Relaxed structures from a DFT study of the Σ5 (001) twist grain boundary in fcc Cu

They can include metastable forms and reference structures, such as a clean host or a free molecule. Learned potentials proposed many of the starting structures, and made any amorphous part.

One form of the boundary (Cu150), relaxed in r2SCAN:
150
Lattice="5.6536 5.6536 0.0078 -5.6536 5.6536 -0.0041 -0.5751 2.8319 27.4017" pbc="T T T"
Cu -1.974 2.537 0.892
Cu 0.28 3.67 0.892
Cu -3.116 4.809 0.898
Cu 2.552 4.81 0.893
Cu -0.847 5.937 0.896
Cu 4.807 5.936 0.897
Cu -4.248 7.062 0.899
Cu 1.42 7.064 0.892
Cu -1.975 8.203 0.891
Cu 0.279 9.337 0.898
Cu -0.291 1.962 2.709
Cu 1.981 3.11 2.657
Cu -1.414 4.237 2.675
Cu -4.823 5.38 2.711
Cu 0.853 5.369 2.675
Cu -2.545 6.505 2.677
Cu 3.129 6.494 2.707
Cu -0.279 7.636 2.674
Cu 1.98 8.762 2.658
Cu -1.405 9.912 2.709
Cu -2.017 2.589 4.431
Cu 2.503 4.766 4.431
Cu -0.845 5.938 4.401
Cu -4.194 7.109 4.431
Cu 0.324 9.285 4.431
Cu 0.277 3.617 4.501
Cu -3.166 4.814 4.5
Cu 1.474 7.06 4.5
Cu -1.969 8.257 4.501
Cu 4.808 5.938 4.654
Cu -1.397 4.309 6.191
Cu 0.786 5.386 6.194
Cu -2.475 6.489 6.193
Cu -0.293 7.569 6.194
Cu 1.985 3.113 6.403
Cu 1.983 8.764 6.403
Cu 3.18 5.389 6.613
Cu -4.867 6.493 6.614
Cu 4.26 7.571 6.613
Cu -0.29 9.964 6.614
Cu -0.84 5.941 8.153
Cu 0.282 2.608 8.306
Cu 2.494 7.064 8.307
Cu -1.963 9.275 8.307
Cu 1.48 10.472 8.305
Cu -2.011 3.636 8.375
Cu 1.466 4.769 8.376
Cu 4.813 5.941 8.405
Cu -3.146 7.113 8.375
Cu 0.331 8.246 8.375
Cu -0.283 4.264 10.099
Cu -2.517 5.385 10.096
Cu 3.115 5.374 10.131
Cu -4.794 6.51 10.131
Cu 0.838 6.498 10.098
Cu -1.397 7.619 10.097
Cu 4.247 7.641 10.132
Cu 1.988 8.77 10.148
Cu -0.272 9.897 10.13
Cu -3.667 8.769 10.15
Cu 0.289 2.556 11.913
Cu -1.966 3.689 11.911
Cu 1.415 4.816 11.912
Cu -0.84 5.941 11.911
Cu -3.093 7.068 11.912
Cu 2.548 7.07 11.911
Cu 0.287 8.196 11.907
Cu -1.968 9.33 11.911
Cu 1.429 10.47 11.91
Cu -0.839 11.596 11.909
Cu -0.274 4.248 13.706
Cu -2.533 5.378 13.708
Cu 3.119 5.378 13.702
Cu -4.795 6.509 13.701
Cu 0.855 6.509 13.701
Cu -1.401 7.639 13.701
Cu 4.249 7.639 13.701
Cu -3.665 8.77 13.699
Cu 1.987 8.77 13.694
Cu -0.272 9.899 13.695
Cu 0.293 2.552 15.492
Cu -1.975 3.678 15.491
Cu 1.422 4.818 15.49
Cu -0.834 5.952 15.494
Cu -3.095 7.078 15.491
Cu 2.547 7.08 15.49
Cu 0.294 8.207 15.49
Cu -1.961 9.332 15.489
Cu 1.419 10.459 15.49
Cu -0.835 11.592 15.488
Cu -0.274 4.251 17.272
Cu -2.534 5.378 17.254
Cu 3.121 5.379 17.251
Cu -4.793 6.507 17.27
Cu 0.851 6.529 17.304
Cu -1.385 7.65 17.304
Cu 4.248 7.638 17.27
Cu -3.661 8.774 17.27
Cu 1.971 8.763 17.305
Cu -0.263 9.884 17.303
Cu -0.877 5.902 19.026
Cu 2.6 7.035 19.026
Cu -5.359 8.206 18.996
Cu -2.012 9.379 19.026
Cu 1.464 10.512 19.027
Cu -2.026 3.676 19.097
Cu 1.417 4.873 19.095
Cu -3.04 7.084 19.094
Cu -0.829 11.54 19.095
Cu 0.294 8.207 19.249
Cu -0.257 4.184 20.787
Cu -4.806 6.577 20.788
Cu 4.321 7.655 20.788
Cu -3.727 8.759 20.788
Cu -2.529 5.384 20.999
Cu -2.531 11.035 20.999
Cu -0.253 6.579 21.207
Cu 1.929 7.659 21.209
Cu -1.332 8.762 21.208
Cu 0.851 9.839 21.21
Cu -5.354 8.21 22.748
Cu 1.422 5.891 22.9
Cu -2.02 7.088 22.901
Cu 2.62 9.334 22.901
Cu -0.823 10.531 22.901
Cu -0.87 4.863 22.97
Cu 3.648 7.039 22.97
Cu 0.299 8.21 23
Cu -3.049 9.382 22.97
Cu 1.471 11.559 22.97
Cu 0.859 4.236 24.693
Cu -2.526 5.386 24.743
Cu -0.267 6.512 24.727
Cu 1.999 7.643 24.725
Cu -3.675 7.654 24.694
Cu -1.399 8.779 24.726
Cu 4.277 8.767 24.69
Cu 0.868 9.911 24.726
Cu -2.527 11.038 24.745
Cu -0.255 12.186 24.693
Cu -0.826 4.81 26.503
Cu 1.429 5.945 26.51
Cu -1.966 7.084 26.509
Cu 3.702 7.086 26.503
Cu -5.353 8.212 26.505
Cu 0.301 8.211 26.505
Cu -3.098 9.338 26.508
Cu 2.57 9.339 26.503
Cu -0.826 10.478 26.509
Cu 1.428 11.611 26.51

One form of the boundary (Cu210), relaxed in r2SCAN:
210
Lattice="5.6536 5.6536 -0.0025 -5.6536 11.3072 -0.0013 -3.3579 -0.0232 25.6078" pbc="T T T"
Cu 0.567 1.697 0.004
Cu 2.827 2.827 0
Cu 1.697 5.09 0.007
Cu -1.697 6.219 0.001
Cu 3.958 6.219 0.006
Cu 0.566 7.352 0.008
Cu -2.825 8.478 0.002
Cu 2.82 8.477 -0.002
Cu 1.692 10.736 -0.002
Cu 0.565 13.001 0.007
Cu -0.572 15.258 -0.004
Cu -1.133 2.269 1.789
Cu 1.127 3.395 1.788
Cu -2.26 4.517 1.784
Cu 3.394 4.521 1.793
Cu -0.005 5.65 1.789
Cu -3.387 6.779 1.792
Cu 2.269 6.792 1.79
Cu -1.134 7.916 1.791
Cu -4.517 9.049 1.785
Cu 1.132 9.055 1.791
Cu -2.26 10.178 1.781
Cu -5.648 11.302 1.788
Cu -0.003 11.296 1.788
Cu -3.386 12.429 1.788
Cu -1.135 13.561 1.785
Cu 0.569 1.694 3.548
Cu 0.575 7.357 3.543
Cu 0.558 12.994 3.539
Cu -0.581 3.963 3.601
Cu 1.696 5.092 3.569
Cu -1.704 6.192 3.584
Cu 3.961 6.223 3.57
Cu -2.815 8.501 3.583
Cu 2.834 8.502 3.608
Cu -0.588 9.622 3.591
Cu -3.935 10.731 3.598
Cu 1.718 10.726 3.592
Cu -1.7 11.849 3.604
Cu -2.826 14.126 3.57
Cu -0.56 15.256 3.568
Cu -1.085 2.217 5.323
Cu 3.397 4.52 5.287
Cu 0.042 5.689 5.317
Cu -3.401 6.832 5.321
Cu -1.121 7.856 5.321
Cu -4.556 9.004 5.316
Cu 1.055 9.023 5.34
Cu 0.072 11.33 5.335
Cu -3.429 12.473 5.324
Cu 1.077 3.395 5.391
Cu 2.265 6.859 5.399
Cu -5.591 11.296 5.387
Cu -1.127 13.492 5.399
Cu -2.272 4.521 5.548
Cu -2.242 10.169 5.548
Cu 1.769 5.073 7.074
Cu 3.95 6.147 7.076
Cu -2.807 14.195 7.078
Cu -0.621 15.27 7.075
Cu 0.577 1.684 7.291
Cu 0.564 7.35 7.279
Cu 0.581 12.986 7.278
Cu -1.736 2.887 7.495
Cu -0.626 5.06 7.501
Cu -2.78 6.2 7.499
Cu -1.72 8.483 7.503
Cu -3.876 9.619 7.5
Cu 1.73 9.669 7.493
Cu -0.567 10.658 7.492
Cu -2.756 11.794 7.492
Cu -2.251 15.819 9.036
Cu 0.066 3.384 9.184
Cu -1.105 6.786 9.245
Cu -3.393 7.89 9.245
Cu 2.263 7.85 9.179
Cu 0.042 9 9.229
Cu -4.556 11.292 9.185
Cu 1.118 11.328 9.228
Cu -1.105 12.474 9.182
Cu -1.082 1.162 9.256
Cu -2.259 4.508 9.292
Cu 1.112 5.668 9.266
Cu -5.612 9.008 9.264
Cu -2.238 10.168 9.292
Cu -3.41 13.513 9.26
Cu -1.683 2.804 11.013
Cu 1.728 3.948 10.988
Cu -0.546 5.062 11.028
Cu -2.819 6.208 11.029
Cu 2.851 6.188 10.982
Cu -5.087 7.34 11.037
Cu 0.59 7.331 11.04
Cu -1.673 8.463 11.029
Cu -3.951 9.611 11.028
Cu 1.704 9.585 11.017
Cu -6.225 10.728 10.984
Cu -0.543 10.738 11.016
Cu -2.81 11.869 11.019
Cu -5.074 12.99 11.029
Cu -1.692 14.14 10.986
Cu -1.119 1.109 12.803
Cu 0.016 3.368 12.805
Cu -2.243 4.493 12.799
Cu 1.159 5.629 12.803
Cu -1.117 6.759 12.812
Cu -3.382 7.905 12.802
Cu 2.292 7.883 12.805
Cu -5.655 9.049 12.802
Cu 0.018 9.027 12.805
Cu -2.247 10.173 12.795
Cu -4.523 11.303 12.804
Cu 1.145 11.293 12.801
Cu -1.12 12.439 12.808
Cu -3.379 13.564 12.802
Cu -2.245 15.823 12.804
Cu -1.671 2.792 14.621
Cu 1.711 3.942 14.578
Cu -0.554 5.062 14.588
Cu -2.82 6.193 14.591
Cu 2.862 6.204 14.624
Cu -5.067 7.347 14.59
Cu 0.588 7.321 14.579
Cu -1.69 8.469 14.578
Cu -3.954 9.601 14.567
Cu 1.724 9.592 14.57
Cu -6.215 10.744 14.625
Cu -0.544 10.723 14.578
Cu -2.817 11.869 14.58
Cu -5.092 12.984 14.619
Cu -1.681 14.128 14.594
Cu 0.047 3.419 16.348
Cu -1.126 6.763 16.315
Cu 2.248 7.924 16.343
Cu -4.476 11.264 16.342
Cu -1.104 12.424 16.315
Cu -2.258 4.457 16.425
Cu -4.482 5.604 16.379
Cu 1.193 5.639 16.422
Cu -3.406 7.931 16.378
Cu 0.03 9.042 16.362
Cu -5.626 9.082 16.428
Cu -2.258 10.145 16.362
Cu -3.43 13.548 16.423
Cu -2.282 15.77 16.351
Cu -1.113 1.113 16.571
Cu -0.607 5.137 18.115
Cu -2.797 6.274 18.115
Cu -5.094 7.263 18.114
Cu 0.512 7.313 18.107
Cu -1.643 8.449 18.104
Cu -0.584 10.731 18.108
Cu -2.738 11.872 18.106
Cu -1.627 14.044 18.112
Cu -3.945 3.945 18.329
Cu -3.928 9.581 18.328
Cu -3.941 15.247 18.316
Cu -2.742 1.661 18.532
Cu -0.556 2.737 18.529
Cu -7.313 10.785 18.531
Cu -5.133 11.858 18.533
Cu -1.121 6.763 20.059
Cu -1.091 12.411 20.06
Cu -2.237 3.44 20.208
Cu 2.228 5.636 20.22
Cu -5.628 10.073 20.208
Cu -4.44 13.537 20.216
Cu 0.065 4.459 20.283
Cu -3.436 5.602 20.273
Cu -4.419 7.909 20.267
Cu 1.193 7.928 20.292
Cu -2.243 9.076 20.286
Cu 0.037 10.099 20.286
Cu -3.405 11.242 20.29
Cu -6.761 12.412 20.32
Cu -2.278 14.715 20.284
Cu -2.804 1.676 22.039
Cu -0.538 2.806 22.037
Cu -1.664 5.083 22.003
Cu -5.081 6.205 22.015
Cu 0.572 6.201 22.009
Cu -2.776 7.31 22.016
Cu -6.197 8.43 21.999
Cu -0.548 8.431 22.024
Cu -7.325 10.709 22.038
Cu -1.659 10.74 22.023
Cu -5.059 11.839 22.038
Cu -2.782 12.969 22.006
Cu -3.922 3.938 22.068
Cu -3.939 9.575 22.064
Cu -3.932 15.238 22.059
Cu -2.228 3.371 23.822
Cu 0.023 4.502 23.819
Cu -3.361 5.635 23.819
Cu 2.285 5.63 23.819
Cu -1.104 6.754 23.826
Cu -4.495 7.877 23.816
Cu 1.153 7.883 23.822
Cu -2.23 9.015 23.816
Cu -5.632 10.14 23.817
Cu 0.024 10.152 23.815
Cu -3.358 11.282 23.818
Cu -6.758 12.411 23.814
Cu -1.103 12.414 23.823
Cu -4.491 13.536 23.819
Cu -2.231 14.662 23.818
Cu -3.929 3.931 25.6
Cu -3.93 9.58 25.599
Cu -7.322 10.713 25.602
Cu -5.061 11.841 25.6

One form of the boundary (Cu75), relaxed in r2SCAN:
75
Lattice="5.6536 0 0.0049 0 5.6536 -0.0044 0.5272 -0.5469 27.4123" pbc="T T T"
Cu 1.979 0.282 0.903
Cu 4.238 1.413 0.893
Cu 0.847 2.543 0.895
Cu 3.111 3.677 0.893
Cu 5.371 4.807 0.893
Cu 0.274 0.849 2.686
Cu 2.544 1.987 2.686
Cu 4.805 3.111 2.676
Cu 1.413 4.233 2.686
Cu 3.683 5.371 2.686
Cu 1.979 0.284 4.424
Cu 4.25 1.44 4.486
Cu 0.823 2.555 4.487
Cu 3.133 3.667 4.487
Cu 5.361 4.782 4.487
Cu 0.304 0.782 6.221
Cu 2.475 1.959 6.221
Cu 1.481 4.263 6.223
Cu 3.654 5.442 6.218
Cu 4.803 3.11 6.443
Cu 1.975 0.281 8.157
Cu 5.296 1.43 8.377
Cu 3.126 2.61 8.379
Cu 0.821 3.604 8.377
Cu 4.303 4.781 8.379
Cu 3.644 0.836 10.113
Cu 1.417 1.952 10.112
Cu 2.528 4.262 10.113
Cu 0.302 5.378 10.112
Cu 4.8 3.106 10.176
Cu 1.971 0.282 11.924
Cu 5.366 1.405 11.915
Cu 3.094 2.541 11.915
Cu 0.851 3.673 11.915
Cu 4.233 4.811 11.913
Cu 3.666 0.848 13.706
Cu 1.405 1.977 13.716
Cu 4.8 3.108 13.696
Cu 2.539 4.238 13.706
Cu 0.276 5.37 13.701
Cu 1.971 0.274 15.499
Cu 5.354 1.413 15.497
Cu 3.111 2.545 15.497
Cu 0.839 3.681 15.497
Cu 4.234 4.804 15.487
Cu 1.405 1.979 17.236
Cu 5.903 -0.293 17.299
Cu 3.677 0.823 17.298
Cu 4.788 3.134 17.3
Cu 2.561 4.249 17.298
Cu 1.902 0.304 19.032
Cu 5.384 1.482 19.034
Cu 3.079 2.475 19.032
Cu 0.909 3.655 19.035
Cu 4.229 4.804 19.255
Cu 1.402 1.975 20.968
Cu 2.551 -0.357 21.193
Cu 4.724 0.823 21.189
Cu 3.73 3.126 21.19
Cu 5.901 4.303 21.191
Cu 0.844 0.304 22.924
Cu 3.072 1.419 22.924
Cu 5.382 2.53 22.925
Cu 1.955 3.646 22.925
Cu 4.226 4.802 22.987
Cu 2.522 -0.286 24.725
Cu 4.792 0.852 24.726
Cu 1.4 1.975 24.735
Cu 3.66 3.098 24.726
Cu 5.93 4.237 24.725
Cu 0.833 0.279 26.519
Cu 3.094 1.408 26.519
Cu 5.357 2.542 26.516
Cu 1.967 3.672 26.518
Cu 4.225 4.804 26.509

The boundary's supercell (Cu150), relaxed in r2SCAN:
150
Lattice="5.6536 5.6536 0 -5.6536 5.6536 0 -2.8221 -0.5261 27.4167" pbc="T T T"
Cu -1.413 1.411 0.893
Cu 0.847 2.544 0.894
Cu -2.543 3.674 0.896
Cu 3.111 3.674 0.896
Cu -0.281 4.806 0.904
Cu -3.677 5.938 0.893
Cu 1.977 5.939 0.894
Cu -1.412 7.065 0.894
Cu 0.848 8.198 0.894
Cu -0.281 10.46 0.905
Cu 0.284 0.856 2.689
Cu -0.848 3.101 2.688
Cu -4.231 4.24 2.689
Cu 1.422 4.24 2.688
Cu -1.986 5.373 2.688
Cu 3.667 5.372 2.688
Cu 0.284 6.51 2.689
Cu -3.109 7.632 2.679
Cu 2.545 7.632 2.678
Cu -0.848 8.754 2.688
Cu -0.283 4.807 4.426
Cu -0.283 10.459 4.426
Cu -1.437 1.423 4.491
Cu 0.874 2.535 4.489
Cu -2.552 3.65 4.491
Cu 3.102 3.65 4.49
Cu -3.664 5.962 4.491
Cu 1.989 5.962 4.49
Cu -1.437 7.076 4.492
Cu 0.874 8.188 4.49
Cu 0.216 0.826 6.224
Cu -0.774 3.131 6.225
Cu -4.262 4.308 6.222
Cu 1.392 4.308 6.22
Cu -1.958 5.301 6.228
Cu 3.694 5.3 6.227
Cu 0.217 6.48 6.225
Cu -0.776 8.785 6.224
Cu -3.107 7.637 6.443
Cu 2.546 7.636 6.445
Cu -0.279 4.818 8.159
Cu -0.28 10.472 8.159
Cu -1.434 2.493 8.381
Cu -3.601 3.67 8.378
Cu 2.055 3.673 8.376
Cu -2.609 5.975 8.38
Cu 3.046 5.977 8.379
Cu -4.782 7.157 8.374
Cu 0.872 7.154 8.376
Cu -1.433 8.145 8.381
Cu -0.835 0.843 10.113
Cu 0.277 3.153 10.11
Cu -1.952 4.267 10.114
Cu -4.263 5.38 10.111
Cu 1.392 5.381 10.111
Cu -0.835 6.494 10.113
Cu 0.278 8.805 10.111
Cu -1.95 9.921 10.113
Cu -3.107 1.998 10.177
Cu -3.108 7.651 10.176
Cu -1.401 2.565 11.915
Cu -3.674 3.701 11.914
Cu 1.979 3.7 11.915
Cu -5.931 4.823 11.925
Cu -0.278 4.823 11.925
Cu -2.541 5.947 11.913
Cu 3.114 5.948 11.913
Cu -4.813 7.086 11.915
Cu 0.842 7.087 11.915
Cu -1.401 8.219 11.915
Cu -0.847 0.869 13.708
Cu -3.108 1.999 13.697
Cu 0.287 3.129 13.719
Cu -1.975 4.26 13.708
Cu -4.238 5.391 13.708
Cu 1.416 5.39 13.709
Cu -0.847 6.522 13.709
Cu -3.109 7.652 13.697
Cu 0.286 8.782 13.72
Cu -1.975 9.912 13.709
Cu -1.421 2.562 15.501
Cu -3.664 3.694 15.502
Cu 1.991 3.695 15.502
Cu -5.936 4.833 15.504
Cu -0.281 4.834 15.504
Cu -2.544 5.958 15.491
Cu 3.109 5.958 15.492
Cu -4.801 7.081 15.502
Cu 0.852 7.08 15.502
Cu -1.421 8.216 15.502
Cu 0.286 3.13 17.241
Cu 0.285 8.783 17.24
Cu -0.872 0.86 17.303
Cu -3.1 1.976 17.305
Cu -1.987 4.287 17.304
Cu -4.214 5.4 17.306
Cu 1.441 5.401 17.306
Cu -0.87 6.514 17.303
Cu -3.099 7.628 17.306
Cu -1.987 9.938 17.304
Cu -1.389 2.636 19.035
Cu -3.694 3.627 19.041
Cu 1.96 3.624 19.043
Cu -5.868 4.804 19.037
Cu -0.213 4.806 19.037
Cu -4.877 7.108 19.04
Cu 0.779 7.111 19.038
Cu -1.388 8.288 19.035
Cu -2.542 0.309 19.258
Cu -2.543 5.963 19.258
Cu -5.368 3.145 20.972
Cu 0.285 3.144 20.973
Cu -2.046 1.997 21.192
Cu -3.039 4.301 21.192
Cu -6.516 5.481 21.19
Cu -0.864 5.481 21.189
Cu -4.214 6.473 21.197
Cu 1.44 6.473 21.195
Cu -2.048 7.65 21.192
Cu -3.038 9.955 21.192
Cu -3.696 2.593 22.927
Cu -1.385 3.705 22.925
Cu -4.811 4.82 22.927
Cu 0.842 4.819 22.926
Cu -5.924 7.131 22.927
Cu -0.27 7.131 22.926
Cu -3.696 8.246 22.928
Cu -1.385 9.358 22.925
Cu -2.539 0.322 22.99
Cu -2.539 5.974 22.99
Cu -1.974 2.027 24.729
Cu -5.367 3.149 24.738
Cu 0.286 3.149 24.738
Cu -3.106 4.271 24.728
Cu -6.489 5.409 24.729
Cu -0.836 5.408 24.729
Cu -4.244 6.541 24.728
Cu 1.409 6.542 24.728
Cu -1.974 7.68 24.729
Cu -3.106 9.925 24.728
Cu -2.541 0.321 26.512
Cu -3.67 2.584 26.523
Cu -1.41 3.716 26.523
Cu -4.799 4.842 26.523
Cu 0.855 4.843 26.523
Cu -2.541 5.975 26.512
Cu -5.933 7.107 26.521
Cu -0.279 7.107 26.521
Cu -3.669 8.237 26.523
Cu -1.409 9.37 26.523
